Relaxed point defects in HgMgS2 (I-42d)

Each is one defect in a periodic cell, named by the atoms that it adds and removes. Nearby atoms may have rearranged, and its site needn't be the most stable one. Unless it was free, the lattice is the bulk crystal's, which may come from another functional.

S in place of one Hg atom (Hg11Mg12S25, charge +3, atomic moments summing to 0.7 μB), loosely relaxed in r2SCAN:
48
Lattice="2.886 -8.658 -5.8192 2.886 8.658 -5.8192 8.658 -2.886 5.8192" pbc="T T T"
Mg 8.622 -0.131 -8.747
Hg 6.119 -3.172 -8.465
Hg 5.441 3.191 -8.511
S 4.299 -4.403 -7.266
S 7.177 -1.311 -7.224
S 4.307 1.382 -7.23
Mg 5.7 -5.825 -5.888
Hg 2.916 -2.722 -5.85
Hg 8.702 2.773 -5.882
S 14.318 -2.728 -5.761
Mg 5.756 0.062 -5.78
Mg 11.446 0.052 -5.763
Hg 8.555 -2.901 -5.691
S 13.142 -3.926 -4.557
S 4.019 -7.358 -4.508
S 7.011 -4.443 -4.369
S 10.132 -1.402 -4.378
S 7.13 1.474 -4.364
S 4.477 4.281 -4.396
S 4.457 -1.428 -4.346
Hg 8.389 5.42 -3.168
Mg 11.474 2.88 -2.982
Hg 8.681 -5.762 -2.939
Mg 5.784 -2.901 -2.923
Mg 11.518 -2.698 -2.914
Hg 2.95 -0.007 -2.875
Hg 8.606 0.043 -2.865
Mg 5.766 2.829 -2.885
S 7.219 -7.388 -1.585
S 10.149 -4.192 -1.572
S 1.573 -1.692 -1.569
S 4.358 -4.25 -1.469
S 7.22 -1.564 -1.471
S 10.127 1.569 -1.452
S 4.333 1.519 -1.406
S 7.14 4.228 -1.39
S 10.266 -10.169 -1.154
Mg 8.697 -2.886 -0.074
Mg 8.7 2.924 -0.071
Mg 2.986 -2.914 0.045
Hg 5.94 0.068 -0.013
Hg 11.438 -0.016 0.06
S 9.978 -7.12 1.349
S 7.325 -4.326 1.367
S 4.295 -1.396 1.43
S 9.997 -1.524 1.486
S 7.449 1.492 1.49
Mg 8.764 -0.011 2.886

S in place of one Hg atom (Hg11Mg12S25, charge +1, atomic moments summing to 0.7 μB), relaxed in r2SCAN:
48
Lattice="2.886 -8.658 -5.8192 2.886 8.658 -5.8192 8.658 -2.886 5.8192" pbc="T T T"
S 5.759 -0.021 -11.227
Mg 8.667 -0.152 -8.727
Hg 5.458 3.155 -8.564
Hg 6.05 -3.148 -8.478
S 4.272 -4.457 -7.288
S 7.248 -1.368 -7.19
S 4.313 1.367 -7.217
Mg 5.655 -5.877 -5.875
Hg 2.909 -2.792 -5.827
Mg 5.783 0.016 -5.803
Hg 8.655 2.854 -5.803
Hg 8.661 -3.014 -5.719
S 6.992 -4.447 -4.397
S 4.44 -1.418 -4.372
S 10.193 -1.431 -4.4
S 4.497 4.301 -4.397
S 4.119 -7.431 -4.285
S 13.179 -4.151 -4.267
S 7.122 1.432 -4.347
Mg 5.766 -2.891 -2.956
Hg 8.657 -5.802 -2.943
Mg 11.53 -2.754 -2.89
Hg 8.661 0.002 -2.87
Mg 5.809 2.872 -2.892
Hg 2.846 -0.045 -2.843
S 10.053 -9.873 -1.557
S 7.133 -7.312 -1.558
S 4.354 -4.262 -1.503
S 10.119 -4.215 -1.548
S 1.484 -1.672 -1.53
S 7.204 -1.563 -1.48
S 4.308 1.555 -1.464
S 10.156 1.569 -1.478
S 7.252 4.272 -1.484
Mg 8.579 -8.655 -0.113
Mg 2.936 -2.895 -0.053
Mg 8.664 -2.906 -0.056
Mg 8.768 2.994 -0.1
Hg 5.842 0.064 -0.014
Hg 11.459 0 0.086
S 9.937 -7.191 1.315
S 7.3 -4.317 1.397
S 4.243 -1.42 1.37
S 7.419 1.582 1.366
S 9.971 -1.489 1.453
Mg 8.648 -5.754 2.822
Mg 8.625 0.026 2.811
Hg 5.836 -2.806 2.888

Mg in place of one S atom (Hg12Mg13S23, charge +2), relaxed in r2SCAN:
48
Lattice="2.886 -8.658 -5.8192 2.886 8.658 -5.8192 8.658 -2.886 5.8192" pbc="T T T"
Hg 5.637 -2.713 -8.986
Mg 8.806 -0.31 -8.462
Hg 5.456 3.01 -8.545
S 4.283 -4.335 -7.432
S 7.13 -1.446 -7.253
S 4.26 1.261 -7.259
Mg 5.916 -5.392 -6.108
Mg 5.783 -0.011 -5.832
Mg 11.509 0.005 -5.816
Mg 5.772 5.55 -5.847
Hg 8.645 -2.887 -5.722
Hg 8.602 2.813 -5.68
Hg 3.319 -7.773 -5.041
S 12.93 -4.073 -4.542
S 4.451 -1.498 -4.429
S 7.068 -4.364 -4.317
S 10.176 -1.417 -4.349
S 7.044 1.39 -4.301
S 4.388 4.288 -4.317
Hg 2.678 -0.195 -3.297
Mg 11.49 -2.938 -2.958
Hg 8.619 -5.824 -2.854
Mg 5.697 -2.926 -2.915
Hg 8.686 0.017 -2.859
Mg 5.724 2.845 -2.89
Hg 8.983 5.59 -2.504
S 4.346 -4.377 -1.492
S 10.041 -4.226 -1.474
S 7.165 -1.587 -1.507
S 7.148 4.221 -1.451
S 7.151 -7.33 -1.429
S 1.516 -1.598 -1.443
S 4.207 1.472 -1.412
S 10.1 1.58 -1.438
S 10.174 -9.942 -1.332
Mg 2.787 -0.021 -0.168
Hg 11.533 -5.758 -0.094
Mg 8.584 -2.914 -0.04
Hg 6.067 0.002 0.049
Hg 11.518 0.015 0.014
Mg 8.702 2.989 0.004
S 4.124 -1.375 1.313
S 9.982 -7.181 1.413
S 9.889 -1.426 1.393
S 7.286 -4.337 1.474
S 7.356 1.539 1.473
Mg 8.655 -5.761 2.919
Mg 8.597 -0.007 2.91

Mg in place of one S atom (Hg12Mg13S23, charge +4), loosely relaxed in r2SCAN:
48
Lattice="2.886 -8.658 -5.8192 2.886 8.658 -5.8192 8.658 -2.886 5.8192" pbc="T T T"
Hg 5.685 -2.914 -8.805
Mg 9.033 -0.489 -8.262
Hg 5.383 3.166 -8.334
S 4.271 -4.41 -7.236
S 7.139 -1.457 -7.241
S 4.271 1.296 -7.196
Mg 6.288 -5.149 -6.285
Hg 2.902 -2.799 -5.838
Mg 5.821 0.003 -5.827
Hg 8.604 2.794 -5.759
Mg 5.669 5.583 -5.688
Hg 8.586 -2.763 -5.531
S 4.487 -1.449 -4.359
S 12.817 -4.326 -4.332
S 10.254 -1.388 -4.311
S 7.118 1.378 -4.331
S 4.347 4.205 -4.27
S 7.063 -4.328 -4.225
Hg 2.884 0.155 -3.575
Mg 11.499 -2.875 -2.871
Hg 8.746 0.063 -2.87
Mg 5.847 2.838 -2.94
Hg 8.6 -5.742 -2.759
Mg 5.666 -2.915 -2.836
Hg 8.679 5.449 -2.828
S 9.946 -9.965 -1.534
S 7.215 -1.564 -1.543
S 4.341 1.534 -1.461
S 10.082 1.691 -1.45
S 7.222 -7.332 -1.373
S 4.298 -4.25 -1.353
S 10.086 -4.203 -1.416
S 1.486 -1.471 -1.394
S 7.046 4.283 -1.378
Mg 3.127 -0.102 -0.374
Hg 11.05 5.521 -0.34
Hg 11.452 0.083 -0.069
Mg 8.602 -2.878 -0.048
Mg 8.562 2.928 0.011
Mg 8.699 -8.604 0.092
Hg 6.316 -0.02 0.084
S 4.15 -1.375 1.337
S 7.302 -4.326 1.406
S 9.819 -1.316 1.388
S 10.048 -7.145 1.472
S 7.315 1.565 1.591
Mg 8.657 -5.722 2.862
Mg 8.615 0.045 2.986

Mg in place of one S atom (Hg12Mg13S23, charge -2), loosely relaxed in r2SCAN:
48
Lattice="2.886 -8.658 -5.8192 2.886 8.658 -5.8192 8.658 -2.886 5.8192" pbc="T T T"
Hg 5.241 -3.331 -8.528
S 4.295 1.331 -7.496
S 7.196 -1.333 -7.403
Mg 6.166 -5.07 -6.575
S 3.85 -5.378 -6.196
Mg 5.753 0.03 -6.042
Mg 11.236 0.083 -6.009
Hg 8.66 -2.69 -5.914
Hg 3.102 2.888 -5.911
Hg 2.892 -3.059 -5.628
S 7.176 -4.271 -4.464
S 4.478 -1.392 -4.474
S 7.191 1.39 -4.522
S 4.598 4.326 -4.498
S 12.782 -4.293 -4.368
S 10.22 -1.456 -4.367
Mg 5.535 -8.582 -3.091
Mg 5.855 2.833 -3.109
Hg 8.709 -5.73 -2.955
Mg 5.93 -2.726 -3.02
Mg 11.45 -3.026 -2.859
Hg 2.848 0.028 -2.918
Hg 8.76 0.086 -2.929
Mg 11.516 2.795 -2.913
Hg 4.174 -6.135 -2.832
Hg 8.553 5.806 -2.747
S 7.049 -7.215 -1.652
S 1.604 -1.751 -1.67
S 4.434 1.57 -1.559
S 7.335 -1.461 -1.455
S 7.122 4.139 -1.472
S 4.665 -3.934 -1.389
S 10.085 1.581 -1.381
S 9.95 -9.999 -1.328
S 10.076 -4.309 -1.3
Mg 3.014 -2.875 -0.06
Hg 5.873 -5.618 0.08
Mg 8.689 -2.818 0.093
Hg 5.836 0.032 0.053
Mg 8.632 2.937 0.051
Hg 0.913 -0.297 0.541
Mg 10.98 -9.595 1.076
S 9.731 -7.403 1.42
S 4.226 -1.349 1.466
S 10.019 -1.32 1.505
S 7.362 -4.233 1.588
S 7.412 1.414 1.563
Mg 8.719 -0.007 3.171

Mg in place of one S atom (Hg12Mg13S23, charge +3, atomic moments summing to 0.5 μB), relaxed in r2SCAN:
48
Lattice="2.886 -8.658 -5.8192 2.886 8.658 -5.8192 8.658 -2.886 5.8192" pbc="T T T"
Hg 5.687 -2.841 -8.888
Hg 5.356 3.135 -8.42
Mg 8.98 -0.454 -8.288
S 4.267 -4.381 -7.338
S 7.149 -1.481 -7.224
S 4.288 1.279 -7.221
Mg 6.188 -5.175 -6.25
Mg 5.825 -0.002 -5.827
Mg 11.546 0.056 -5.756
Mg 5.756 5.602 -5.801
Hg 2.853 -8.388 -5.684
Hg 8.574 2.806 -5.726
Hg 8.653 -2.841 -5.583
S 12.86 -4.237 -4.42
S 4.499 -1.476 -4.403
S 10.243 -1.396 -4.315
S 7.096 1.373 -4.3
S 4.406 4.266 -4.312
S 7.097 -4.359 -4.243
Hg 2.77 -0.093 -3.364
Mg 5.702 -2.917 -2.875
Mg 11.509 -2.905 -2.892
Mg 5.766 2.812 -2.918
Hg 8.67 -5.833 -2.818
Hg 8.718 0.017 -2.832
Hg 8.807 5.516 -2.68
S 10 -9.935 -1.487
S 1.537 -1.566 -1.492
S 7.183 -1.563 -1.504
S 7.191 -7.315 -1.39
S 4.328 -4.319 -1.443
S 10.058 -4.211 -1.445
S 4.233 1.489 -1.417
S 10.12 1.613 -1.444
S 7.079 4.239 -1.418
Mg 2.742 0.073 -0.167
Hg 11.57 -5.688 -0.064
Mg 8.591 -2.888 -0.041
Hg 6.079 0.009 0.045
Hg 11.499 0.029 0.01
Mg 8.645 2.945 -0.032
S 4.083 -1.305 1.3
S 10.016 -7.131 1.429
S 7.272 -4.324 1.426
S 9.884 -1.401 1.401
S 7.356 1.532 1.487
Mg 8.63 -5.73 2.877
Mg 8.617 0.01 2.915

Mg in place of one S atom (Hg12Mg13S23, charge +1, atomic moments summing to 0.6 μB), relaxed in r2SCAN:
48
Lattice="2.886 -8.658 -5.8192 2.886 8.658 -5.8192 8.658 -2.886 5.8192" pbc="T T T"
Hg 5.617 -2.693 -8.928
Hg 5.887 2.671 -8.79
Mg 8.678 -0.159 -8.571
S 4.277 -4.319 -7.381
S 7.133 -1.378 -7.253
S 4.237 1.308 -7.204
Mg 5.794 -5.538 -6.027
Mg 5.737 0.014 -5.819
Mg 11.473 0.024 -5.803
Mg 5.723 5.533 -5.84
Hg 8.602 -2.871 -5.746
Hg 8.574 2.854 -5.712
Hg 3.456 -7.672 -5.178
S 12.977 -4.033 -4.537
S 4.464 -1.554 -4.45
S 7.034 -4.379 -4.343
S 10.151 -1.429 -4.342
S 7.044 1.404 -4.293
S 4.363 4.305 -4.273
Hg 2.692 -0.223 -3.393
Mg 5.704 -2.94 -2.884
Mg 11.545 -2.887 -2.935
Hg 8.686 0.029 -2.852
Mg 11.532 2.839 -2.905
Mg 5.736 2.871 -2.876
Hg 8.606 -5.775 -2.836
Hg 9.036 5.572 -2.473
S 7.129 -7.322 -1.451
S 4.338 -4.328 -1.452
S 10.061 -4.198 -1.476
S 1.53 -1.657 -1.517
S 7.168 -1.576 -1.482
S 4.246 1.481 -1.433
S 10.066 1.598 -1.401
S 7.165 4.236 -1.425
S 10.171 -9.919 -1.303
Mg 2.817 -0.083 -0.306
Hg 11.392 -5.842 -0.016
Mg 8.591 -2.907 -0.024
Hg 11.536 0.019 -0.007
Hg 6.035 0.008 0.08
Mg 8.71 3.02 0.06
S 4.077 -1.354 1.314
S 9.873 -1.416 1.424
S 9.939 -7.247 1.47
S 7.301 -4.343 1.488
S 7.355 1.544 1.501
Mg 8.608 0.014 2.947

Hg in place of one S atom (Hg13Mg12S23, charge -2), loosely relaxed in r2SCAN:
48
Lattice="2.886 -8.658 -5.8192 2.886 8.658 -5.8192 8.658 -2.886 5.8192" pbc="T T T"
Hg 5.442 -0.102 -10.837
Hg 5.689 -2.852 -8.787
Mg 8.585 0.16 -8.595
Hg 6.605 2.065 -8.382
S 7.192 -1.389 -7.286
S 4.351 -4.422 -7.235
S 4.178 1.312 -7.22
Mg 6.3 -5.457 -6.18
Mg 5.708 0 -5.889
Hg 8.783 -2.789 -5.839
Hg 2.849 -3.008 -5.587
Hg 4.742 -7.26 -5.239
S 7.177 1.458 -4.568
S 4.461 -1.415 -4.364
S 4.37 4.393 -4.446
S 7.26 -4.239 -4.335
S 10.246 -1.399 -4.331
S 12.316 -4.706 -4.105
Mg 5.88 2.953 -3.19
Hg 8.605 0.066 -2.97
Hg 8.801 -5.79 -2.89
Mg 5.788 -2.854 -2.928
Mg 11.394 -2.921 -2.775
Hg 2.798 -0.057 -2.832
S 4.55 1.56 -1.751
S 7.174 4.254 -1.583
S 1.317 -1.522 -1.5
S 7.241 -1.527 -1.476
S 10.055 1.591 -1.506
S 10.061 -9.952 -1.446
S 7.296 -7.28 -1.394
S 4.332 -4.026 -1.423
S 10.03 -4.26 -1.266
Hg 5.844 -5.565 -0.143
Mg 2.778 -2.773 -0.084
Hg 5.636 -0.077 -0.053
Mg 8.466 2.786 -0.122
Hg 11.445 -0.013 -0.024
Mg 8.753 -8.606 0.056
Mg 8.603 -2.842 0.077
S 7.217 1.313 1.384
S 7.288 -4.284 1.521
S 9.944 -1.402 1.513
S 4.022 -1.315 1.466
S 10.102 -7.382 1.62
Mg 8.72 -5.819 2.839
Hg 5.767 -2.675 2.89
Mg 8.617 0.024 2.97

Hg in place of one S atom (Hg13Mg12S23, charge -1, atomic moments summing to 0.6 μB), loosely relaxed in r2SCAN:
48
Lattice="2.886 -8.658 -5.8192 2.886 8.658 -5.8192 8.658 -2.886 5.8192" pbc="T T T"
Hg 5.722 -2.842 -8.787
Mg 8.586 0.139 -8.524
Hg 6.574 2.051 -8.411
S 4.325 -4.363 -7.25
S 7.183 -1.389 -7.238
S 4.222 1.315 -7.198
Mg 6.244 -5.39 -6.191
Hg 14.077 -3.018 -5.844
Hg 8.73 -2.803 -5.769
Mg 5.702 -0.012 -5.828
Hg 2.799 -2.97 -5.56
Hg 4.669 -7.274 -5.22
S 7.165 1.442 -4.502
S 4.392 4.371 -4.4
S 12.618 -4.446 -4.289
S 7.198 -4.273 -4.292
S 4.444 -1.429 -4.316
S 10.226 -1.408 -4.303
Mg 5.867 2.921 -3.111
Mg 11.582 2.746 -3.007
Mg 5.76 -2.865 -2.868
Hg 8.585 0.043 -2.909
Hg 8.749 -5.781 -2.833
Mg 11.468 -2.892 -2.804
Hg 2.825 -0.012 -2.836
S 9.932 -9.922 -1.567
S 1.362 -1.621 -1.561
S 4.514 1.563 -1.646
S 10.056 1.578 -1.472
S 7.158 4.25 -1.519
S 7.278 -7.27 -1.356
S 4.299 -4.098 -1.414
S 7.223 -1.541 -1.413
S 10.093 -4.243 -1.315
Hg 5.81 -5.579 -0.078
Mg 8.538 2.846 -0.069
Mg 2.798 -2.819 -0.043
Hg 5.727 -0.018 0.026
Hg 11.478 -0.01 -0.021
Mg 8.713 -8.624 0.08
Mg 8.647 -2.863 0.076
S 7.317 -4.299 1.531
S 9.962 -1.408 1.526
S 4.006 -1.27 1.452
S 7.29 1.416 1.45
S 10.13 -7.443 1.612
Hg 5.632 -2.791 2.797
Mg 8.65 0.031 2.968

One Hg vacancy (Hg23Mg24S48, charge -2), relaxed in r2SCAN:
95
Lattice="-8.658 -8.658 -5.8192 8.658 -8.658 -5.8192 5.772 -5.772 11.6384" pbc="T T T"
S 1.54 -16 -10.312
Hg 0.141 -14.577 -8.904
S 1.433 -18.658 -7.301
S -4.337 -12.869 -7.271
S 1.423 -12.888 -7.309
Mg 0.007 -17.317 -5.85
Hg -2.861 -14.451 -5.879
Hg 2.88 -14.415 -5.86
Mg 0.01 -11.563 -5.841
Mg 5.799 -11.481 -5.794
S 7.114 -9.983 -4.484
S 4.45 -18.764 -4.372
S 1.336 -15.878 -4.373
S -1.324 -12.998 -4.372
S 4.443 -12.995 -4.383
S -4.442 -10.118 -4.378
S 1.333 -10.104 -4.381
S -1.34 -7.226 -4.38
S 4.435 -7.203 -4.372
Hg 8.515 -11.397 -3.065
Mg 5.812 -8.693 -2.961
Mg -5.816 -8.629 -2.966
Hg 2.894 -17.333 -2.912
Mg 0.004 -14.439 -2.915
Mg 5.777 -14.417 -2.905
Hg -2.901 -11.548 -2.93
Hg 2.906 -11.549 -2.922
Mg -0.001 -8.662 -2.924
Hg -2.903 -5.762 -2.906
Hg 2.892 -5.764 -2.928
S -1.442 -15.761 -1.452
S 4.33 -15.757 -1.455
S 1.447 -13.097 -1.463
S 7.241 -13.091 -1.474
S -1.435 -9.995 -1.46
S 4.328 -9.981 -1.458
S -4.334 -7.347 -1.465
S 1.429 -7.323 -1.461
S 7.236 -7.327 -1.487
S -1.464 -4.222 -1.461
S 4.451 -21.547 -1.338
Mg 2.947 -20.23 -0.037
Hg 5.756 -17.35 0.018
Hg 0.019 -17.311 0.03
Mg 2.875 -14.439 0.006
Mg 8.671 -14.408 -0.003
Hg -0.028 -11.575 0.032
Hg 5.791 -11.557 -0.031
Hg 11.501 -11.528 -0.008
Mg -2.887 -8.661 -0.006
Mg 2.883 -8.649 -0.01
Hg 0.007 -5.729 0.009
Mg 2.817 -2.858 -0.042
S 7.333 -15.871 1.438
S 4.222 -12.983 1.444
S 1.556 -10.093 1.442
S 7.33 -10.095 1.448
S -1.559 -7.209 1.447
S 4.215 -7.203 1.447
S 4.22 -18.772 1.482
S 1.544 -15.847 1.472
S -1.552 -13 1.478
S 10.002 -13.004 1.47
S 1.544 -4.314 1.479
Mg 2.877 -17.321 2.894
Mg 8.663 -17.32 2.907
Hg 5.781 -14.438 2.905
Mg 2.873 -11.55 2.903
Mg 8.673 -11.545 2.896
Hg -0.014 -8.657 2.926
Hg 5.765 -8.656 2.907
Mg 2.881 -5.751 2.903
Mg -2.927 -11.582 2.954
Hg -0.152 -14.57 3.066
Hg 11.685 -14.28 3.063
S 10.116 -15.981 4.321
S 1.429 -12.883 4.324
S 4.329 -15.989 4.358
S 7.219 -12.873 4.359
S -1.438 -10.209 4.366
S 4.316 -10.213 4.358
S 10.096 -10.211 4.37
S 1.449 -7.095 4.358
S 4.332 -4.442 4.374
Hg 8.706 -14.45 5.796
Hg 2.845 -14.426 5.792
Mg -0.032 -11.61 5.842
Mg 5.766 -11.546 5.812
Mg 5.772 -5.771 5.839
Hg 2.9 -8.625 5.864
S 1.319 -10.107 7.251
S 7.081 -10.099 7.268
S 4.438 -7.193 7.295
Mg 5.802 -8.619 8.769
S 7.087 -7.314 10.294
